Relaxed point defects in BaGe2 (Pnma)

Each is one defect in a periodic cell, named by the atoms that it adds and removes. Nearby atoms may have rearranged, and its site needn't be the most stable one. Unless it was free, the lattice is the bulk crystal's, which may come from another functional.

Ba in place of one Ge atom (Ba17Ge31, charge +1, atomic moments summing to 0.4 μB), loosely relaxed in r2SCAN:
48
Lattice="9.1828 -6.843 0 9.1828 6.843 0 0 0 11.7006" pbc="T T T"
Ge 7.327 -1.576 0.534
Ge 7.292 4.957 0.537
Ba 4.819 1.825 0.808
Ba 7.82 -5.107 1.112
Ba 8.264 1.692 1.148
Ge 13.192 1.732 1.062
Ge 11.043 -3.89 1.746
Ge 1.882 0.464 1.706
Ge 11.118 0.445 1.752
Ge 11.105 2.991 1.751
Ba 4.464 -1.892 2.387
Ba 13.644 -1.521 2.409
Ba 9.1 -1.739 3.556
Ba 9.09 5.144 3.556
Ge 6.286 2.99 3.943
Ge 6.295 0.416 3.965
Ge 6.422 -3.86 4.179
Ge 15.618 0.436 4.193
Ge 8.395 1.706 4.657
Ba 3.013 1.71 4.782
Ba 12.399 1.7 4.816
Ge 8.524 -5.127 4.858
Ge 2.736 -1.775 5.411
Ge 11.936 -1.663 5.412
Ge 6.309 1.715 6.138
Ge 15.603 1.716 6.377
Ge 9.835 -1.642 6.915
Ge 9.814 5.032 6.913
Ba 5.961 -1.713 6.979
Ba 15.136 -1.719 6.969
Ge 11.902 -2.965 7.579
Ge 2.676 -0.467 7.564
Ge 11.96 -0.417 7.634
Ge 11.96 3.83 7.639
Ba 9.232 1.691 8.049
Ba 9.228 -5.137 8.271
Ba 4.619 1.665 9.046
Ba 13.914 1.71 9.438
Ge 7.358 -0.323 10.017
Ge 7.321 3.697 10.028
Ge 7.279 -2.879 10.059
Ge 16.426 -0.582 10.055
Ba 10.593 -1.781 10.625
Ba 10.577 5.165 10.605
Ge 14.348 -1.93 10.711
Ge 5.201 -1.53 10.727
Ge 10.958 -5.166 11.207
Ge 11.126 1.716 11.233

Ge in place of one Ba atom (Ba15Ge33, charge -2), relaxed in r2SCAN:
48
Lattice="9.1828 -6.843 0 9.1828 6.843 0 0 0 11.7006" pbc="T T T"
Ge 7.353 5.146 0.445
Ge 7.467 -1.787 0.508
Ge 8.579 0.757 0.525
Ge 13.128 1.374 0.934
Ba 7.726 -5.148 1.123
Ge 3.839 1.701 1.148
Ge 11.212 2.927 1.733
Ge 10.877 -3.889 1.784
Ge 1.731 0.401 1.777
Ge 10.963 0.407 1.87
Ba 13.666 -1.805 2.326
Ba 4.545 -1.659 2.303
Ba 8.993 -1.518 3.497
Ba 9.044 4.95 3.475
Ge 6.389 -3.823 4.133
Ge 15.566 0.441 4.13
Ge 6.327 0.501 4.214
Ge 6.34 3.008 4.231
Ge 8.485 -5.113 4.809
Ba 3.178 1.713 4.777
Ba 12.393 1.697 4.78
Ge 8.413 1.73 4.929
Ge 2.76 -1.671 5.376
Ge 11.898 -1.735 5.389
Ge 15.573 1.717 6.335
Ge 6.335 1.743 6.47
Ge 9.834 -1.734 6.931
Ge 9.841 5.166 6.881
Ba 5.994 -1.66 6.984
Ba 15.164 -1.696 7.011
Ge 11.969 -3 7.616
Ge 2.787 -0.427 7.601
Ge 11.937 -0.439 7.584
Ge 11.921 3.863 7.575
Ba 9.26 -5.139 8.146
Ba 9.255 1.706 8.257
Ba 13.848 1.813 9.392
Ba 4.766 1.747 9.559
Ge 7.475 -0.438 9.928
Ge 16.498 -0.342 9.946
Ge 7.415 -3.004 9.959
Ge 7.397 3.93 9.964
Ba 10.718 -1.762 10.604
Ba 10.502 5.164 10.591
Ge 14.455 -1.665 10.661
Ge 5.374 -1.633 10.702
Ge 10.949 1.775 11.22
Ge 10.956 -5.146 11.276

Ge in place of one Ba atom (Ba15Ge33, charge -4), loosely relaxed in r2SCAN:
48
Lattice="9.1828 -6.843 0 9.1828 6.843 0 0 0 11.7006" pbc="T T T"
Ge 7.417 -1.751 0.392
Ge 7.402 5.119 0.409
Ge 13.297 1.621 0.961
Ba 7.73 -5.142 1.055
Ge 3.857 1.684 1.233
Ge 10.879 -3.858 1.747
Ge 11.116 0.445 1.69
Ge 11.226 2.972 1.655
Ge 1.684 0.422 1.793
Ba 4.569 -1.631 2.233
Ba 13.74 -1.827 2.274
Ge 7.582 1.71 2.457
Ba 9.027 -1.417 3.431
Ba 9.037 4.812 3.396
Ge 6.459 -3.843 4.094
Ge 15.683 0.409 4.09
Ge 6.227 0.418 4.244
Ge 6.261 3.023 4.294
Ba 12.53 1.693 4.643
Ge 8.55 -5.095 4.819
Ba 3.095 1.679 4.79
Ge 8.396 1.707 4.975
Ge 2.782 -1.731 5.311
Ge 11.942 -1.729 5.326
Ge 15.613 1.685 6.299
Ge 6.176 1.692 6.601
Ge 9.843 -1.797 6.842
Ge 9.862 5.115 6.809
Ba 6.063 -1.675 6.892
Ba 15.202 -1.765 6.962
Ge 11.915 -0.451 7.53
Ge 11.961 3.822 7.52
Ge 11.998 -3.012 7.574
Ge 2.831 -0.47 7.556
Ba 9.306 -5.19 8.149
Ba 9.24 1.716 8.163
Ba 13.899 1.715 9.311
Ba 4.774 1.688 9.491
Ge 7.399 -3.061 9.866
Ge 7.438 -0.479 9.92
Ge 16.56 -0.387 9.889
Ge 7.413 3.872 9.936
Ba 10.551 5.1 10.547
Ge 5.332 -1.754 10.577
Ba 10.567 -1.738 10.569
Ge 14.492 -1.683 10.62
Ge 11.142 1.677 11.197
Ge 11.026 -5.165 11.271

Ge in place of one Ba atom (Ba15Ge33, charge -1, atomic moments summing to 0.4 μB), relaxed in r2SCAN:
48
Lattice="9.1828 -6.843 0 9.1828 6.843 0 0 0 11.7006" pbc="T T T"
Ge 7.371 5.144 0.442
Ge 7.476 -1.753 0.495
Ge 8.54 0.825 0.535
Ge 13.116 1.497 1.037
Ba 7.744 -5.154 1.122
Ge 3.831 1.713 1.161
Ge 11.117 2.961 1.725
Ge 10.873 -3.873 1.781
Ge 1.715 0.414 1.773
Ge 10.93 0.431 1.838
Ba 13.686 -1.812 2.285
Ba 4.517 -1.644 2.283
Ba 9.025 4.962 3.52
Ba 8.994 -1.576 3.571
Ge 6.363 -3.838 4.115
Ge 15.539 0.427 4.126
Ge 6.309 0.47 4.21
Ge 6.325 2.983 4.231
Ge 8.464 -5.134 4.778
Ba 3.169 1.704 4.774
Ba 12.375 1.698 4.786
Ge 8.399 1.695 4.893
Ge 2.778 -1.692 5.395
Ge 11.927 -1.722 5.394
Ge 15.55 1.726 6.317
Ge 6.32 1.716 6.461
Ge 9.86 -1.714 6.947
Ge 9.865 5.166 6.906
Ba 5.993 -1.669 6.975
Ba 15.177 -1.706 7.009
Ge 11.994 -2.992 7.601
Ge 2.806 -0.424 7.61
Ge 11.968 -0.431 7.588
Ge 11.954 3.865 7.596
Ba 9.274 -5.133 8.109
Ba 9.264 1.733 8.177
Ba 13.875 1.767 9.423
Ba 4.768 1.748 9.58
Ge 7.489 -0.445 9.937
Ge 16.53 -0.352 9.947
Ge 7.445 -3.001 9.963
Ge 7.411 3.921 9.964
Ba 10.718 -1.775 10.58
Ge 14.474 -1.673 10.641
Ba 10.504 5.159 10.601
Ge 5.383 -1.645 10.691
Ge 10.933 1.714 11.238
Ge 10.953 -5.14 11.277

Ge in place of one Ba atom (Ba15Ge33, charge -3, atomic moments summing to 0.4 μB), relaxed in r2SCAN:
48
Lattice="9.1828 -6.843 0 9.1828 6.843 0 0 0 11.7006" pbc="T T T"
Ge 7.423 -1.753 0.405
Ge 7.412 5.112 0.396
Ge 13.268 1.665 1.002
Ba 7.719 -5.151 1.071
Ge 3.86 1.687 1.207
Ge 10.887 -3.862 1.731
Ge 11.115 0.423 1.683
Ge 11.141 2.951 1.671
Ge 1.7 0.414 1.77
Ba 13.741 -1.811 2.248
Ba 4.551 -1.665 2.218
Ge 7.515 1.752 2.428
Ba 9.027 -1.448 3.432
Ba 9.023 4.854 3.406
Ge 6.452 -3.854 4.095
Ge 15.668 0.408 4.103
Ge 6.269 0.396 4.277
Ge 6.258 3.026 4.301
Ba 12.512 1.688 4.639
Ge 8.543 -5.107 4.819
Ba 3.055 1.69 4.755
Ge 8.399 1.692 4.96
Ge 2.786 -1.736 5.312
Ge 11.96 -1.721 5.318
Ge 15.613 1.693 6.302
Ge 6.208 1.695 6.565
Ge 9.863 -1.773 6.832
Ge 9.872 5.108 6.823
Ba 6.068 -1.701 6.939
Ba 15.201 -1.739 6.955
Ge 2.827 -0.469 7.54
Ge 11.94 -0.447 7.523
Ge 11.973 3.82 7.519
Ge 12.004 -3.005 7.562
Ba 9.31 -5.174 8.148
Ba 9.261 1.688 8.181
Ba 13.906 1.705 9.342
Ba 4.777 1.702 9.514
Ge 7.4 -3.062 9.889
Ge 7.442 -0.474 9.946
Ge 16.582 -0.387 9.879
Ge 7.426 3.877 9.919
Ge 5.337 -1.752 10.592
Ba 10.574 -1.736 10.567
Ge 14.508 -1.678 10.601
Ba 10.563 5.089 10.553
Ge 11.134 1.681 11.207
Ge 11.023 -5.169 11.261

One Ba vacancy (Ba31Ge64, charge -2), relaxed in r2SCAN:
95
Lattice="-9.1828 0 11.7006 -9.1828 0 -11.7006 -9.1828 -13.6859 0" pbc="T T T"
Ge -16.586 -10.705 -9.972
Ba -13.922 -8.552 -9.45
Ba -9.304 -1.701 -8.101
Ge -21.137 -13.237 -7.571
Ge -12.006 -6.406 -7.584
Ge -11.998 -3.858 -7.597
Ba -15.195 -5.113 -6.963
Ba -15.346 -11.972 -6.852
Ge -9.896 -5.141 -6.928
Ge -19.035 -11.974 -6.753
Ge -15.558 -8.514 -6.325
Ge -6.373 -1.755 -6.327
Ge -11.979 -5.119 -5.392
Ge -21.098 -11.97 -5.336
Ge -17.652 -8.544 -4.797
Ge -8.465 -1.706 -4.796
Ba -12.407 -8.558 -4.746
Ba -12.315 -1.679 -4.743
Ge -15.589 -9.797 -4.122
Ge -15.54 -7.228 -4.146
Ge -15.539 -2.977 -4.11
Ge -6.352 -3.03 -4.145
Ge -6.4 -0.462 -4.129
Ba -18.244 -5.151 -3.611
Ba -9.06 -5.113 -3.612
Ba -22.811 -11.977 -2.262
Ba -13.71 -11.972 -2.252
Ba -13.651 -5.139 -2.252
Ge -20.166 -9.841 -1.751
Ge -10.976 -0.425 -1.753
Ge -10.974 -9.836 -1.733
Ge -20.165 -7.282 -1.733
Ge -10.957 -7.288 -1.747
Ge -10.981 -2.982 -1.732
Ge -1.787 -0.428 -1.734
Ba -17.016 -8.649 -1.191
Ba -7.829 -1.613 -1.189
Ge -22.27 -8.542 -1.053
Ge -13.067 -8.548 -1.059
Ba -7.767 -8.546 -1.107
Ba -16.949 -1.712 -1.105
Ge -13.084 -1.725 -1.056
Ge -3.885 -1.716 -1.061
Ge -25.753 -11.978 -0.477
Ge -16.578 -5.177 -0.479
Ge -7.399 -5.091 -0.478
Ge -16.57 -11.977 -0.434
Ge -20.186 -8.543 0.464
Ge -10.973 -8.548 0.461
Ge -10.999 -1.713 0.464
Ge -1.791 -1.707 0.461
Ge -23.667 -11.972 1.056
Ba -19.766 -11.977 1.088
Ge -14.476 -11.976 1.103
Ba -10.599 -11.976 1.134
Ge -14.5 -5.161 1.059
Ba -19.79 -5.142 1.096
Ba -10.607 -5.122 1.094
Ge -5.318 -5.106 1.059
Ge -25.772 -13.244 1.731
Ge -16.607 -6.442 1.718
Ge -7.424 -6.378 1.72
Ge -16.601 -3.888 1.722
Ge -7.418 -3.823 1.721
Ge -16.58 -13.244 1.776
Ge -16.575 -10.705 1.774
Ba -13.92 -1.712 2.246
Ba -13.893 -8.596 2.257
Ba -4.712 -1.668 2.256
Ba -18.51 -8.575 3.607
Ba -9.305 -8.566 3.599
Ba -9.327 -1.685 3.604
Ge -21.234 -13.243 4.112
Ge -21.239 -10.707 4.116
Ge -11.963 -10.713 4.128
Ge -11.995 -6.406 4.105
Ge -12.002 -3.857 4.113
Ba -15.194 -5.151 4.737
Ge -19.118 -11.976 4.769
Ba -15.1 -11.976 4.765
Ge -9.894 -5.13 4.773
Ge -15.57 -8.56 5.391
Ge -6.386 -1.713 5.389
Ge -21.195 -11.974 6.315
Ge -11.979 -5.134 6.307
Ge -17.659 -8.541 6.916
Ge -8.474 -1.72 6.916
Ba -12.315 -8.585 6.957
Ba -12.403 -1.707 6.954
Ge -15.559 -9.831 7.589
Ge -15.544 -7.287 7.592
Ge -6.376 -0.433 7.586
Ba -18.258 -11.974 8.086
Ba -13.655 -5.125 9.449
Ge -10.961 -2.976 9.956
